Relaxed surfaces of KCoNi2O6 (C2/m)

Miller indices refer to the conventional cell with roughly a = 4.8 Å, b = 8.3 Å, c = 6.6 Å, beta = 104.7°. A slab's termination, or an adsorbate's site, needn't be the most stable one. Unless it was free, the lattice is the bulk crystal's, which may come from another functional.

A (001) slab (4 Co, 4 K, 8 Ni and 24 O atoms), relaxed in r2SCAN+U:
40
Lattice="4.8206 0 0 0 8.3492 0 0 0 28.3086" pbc="T T F"
K 0.824 4.175 8.065
O 1.638 0 9.99
O 4.014 1.424 9.993
O 1.598 2.772 10.009
O 4.031 4.175 10.013
O 1.598 5.577 10.009
O 4.014 6.926 9.993
Co 0.007 0 10.938
Ni 2.418 1.387 10.951
Ni 4.82 2.775 10.981
Co 2.409 4.175 10.992
Ni 4.82 5.574 10.981
Ni 2.418 6.962 10.951
O 3.194 0 11.906
O 0.817 1.401 11.92
O 3.228 2.756 11.941
O 3.228 5.594 11.941
O 0.817 6.949 11.92
O 0.784 4.175 11.952
K 1.588 0 14.143
K 3.973 4.175 14.165
O 4.777 0 16.356
O 2.333 1.419 16.368
O 4.744 2.774 16.388
O 2.367 4.175 16.402
O 4.744 5.575 16.388
O 2.333 6.93 16.368
Co 3.152 0 17.316
Ni 0.741 1.399 17.328
Ni 0.741 6.95 17.328
Ni 3.143 2.787 17.358
Co 0.733 4.175 17.371
Ni 3.143 5.562 17.358
O 1.53 0 18.295
O 3.963 1.403 18.3
O 1.547 2.751 18.316
O 3.923 4.175 18.318
O 1.547 5.598 18.316
O 3.963 6.947 18.3
K 4.737 0 20.244

A (001) slab (2 Co, 2 K, 4 Ni and 12 O atoms), relaxed in r2SCAN+U with the first 7 atoms held:
20
Lattice="4.8205 0 0 -2.4101 4.1747 0 0 0 26.0865" pbc="T T F"
K 0.788 1.364 11.932
O 2.389 1.318 14.154
O -0.053 2.728 14.154
O 2.39 4.14 14.156
Ni 3.984 1.338 15.119
Co 1.575 2.729 15.119
Ni -0.833 4.119 15.119
O 0.809 1.401 7.901
O 3.219 2.766 7.898
O 0.786 4.171 7.898
Ni 2.409 1.387 8.835
Ni -0.003 2.78 8.835
Co 2.407 4.169 8.815
O 4.007 1.398 9.803
O 1.599 2.769 9.804
O -0.792 4.169 9.803
O 0.768 1.33 16.105
O 3.202 2.72 16.106
O 0.755 4.133 16.106
K 2.366 4.098 18.03

A (001) slab (8 Co, 8 K, 16 Ni and 48 O atoms), relaxed in r2SCAN+U:
80
Lattice="8.3494 0 0 0.0002 9.6409 0 0 0 28.3086" pbc="T T F"
K 6.967 2.352 8.007
K 2.817 6.505 8.052
O 1.406 0.826 9.997
O 4.179 0.794 9.994
O 6.94 0.831 10.014
O 2.764 3.238 9.997
O 5.598 3.225 10.009
O 8.338 3.194 10.008
O 1.413 5.642 10.002
O 4.178 5.608 10.001
O 6.941 5.632 9.992
O 0.01 8.019 9.995
O 2.767 8.055 10.006
O 5.578 8.053 9.998
Ni 6.961 7.237 10.946
Co 0.005 0.004 10.96
Ni 2.785 0.015 10.952
Ni 5.561 0.006 10.961
Ni 1.394 2.417 10.959
Co 4.172 2.415 10.958
Ni 6.959 2.415 11.007
Ni 2.785 4.822 10.975
Ni 5.573 4.831 10.962
Co 8.345 4.83 10.963
Ni 1.389 7.243 10.974
Co 4.18 7.241 10.975
O 0.01 1.63 11.943
O 2.763 1.603 11.917
O 5.575 1.6 11.943
O 1.411 4.014 11.93
O 4.175 4.043 11.93
O 6.938 4.028 11.943
O 2.767 6.424 11.942
O 5.592 6.422 11.922
O 8.348 6.457 11.923
O 1.411 8.838 11.926
O 6.94 8.826 11.92
O 4.178 8.873 11.926
K 1.383 0.779 14.15
K 5.52 3.206 14.158
K 1.353 5.607 14.157
K 5.551 8.019 14.151
O 1.328 2.386 16.366
O 4.141 2.382 16.391
O 6.894 2.356 16.366
O 2.725 4.754 16.382
O 5.493 4.788 16.382
O 8.313 4.801 16.388
O 1.312 7.205 16.386
O 4.137 7.202 16.367
O 6.905 7.17 16.385
O 2.728 9.584 16.378
O 5.492 9.613 16.379
O 8.315 9.599 16.365
Ni 5.509 1.568 17.35
Ni 8.294 1.571 17.302
Ni 1.342 3.98 17.348
Co 6.899 3.982 17.348
Co 2.724 6.385 17.334
Ni 5.515 6.383 17.334
Ni 1.33 8.795 17.346
Ni 4.118 8.805 17.334
Co 6.908 8.797 17.346
Co 2.732 1.57 17.351
Ni 4.118 3.97 17.356
Ni 8.292 6.389 17.363
O 4.139 0.747 18.311
O 1.305 0.761 18.299
O 6.915 0.792 18.301
O 2.725 3.192 18.314
O 5.497 3.16 18.311
O 8.313 3.154 18.295
O 1.325 5.573 18.31
O 4.137 5.571 18.302
O 6.894 5.607 18.314
O 2.726 8.018 18.308
O 5.491 7.984 18.306
O 8.312 7.994 18.316
K 8.286 1.634 20.302
K 4.087 7.121 20.257
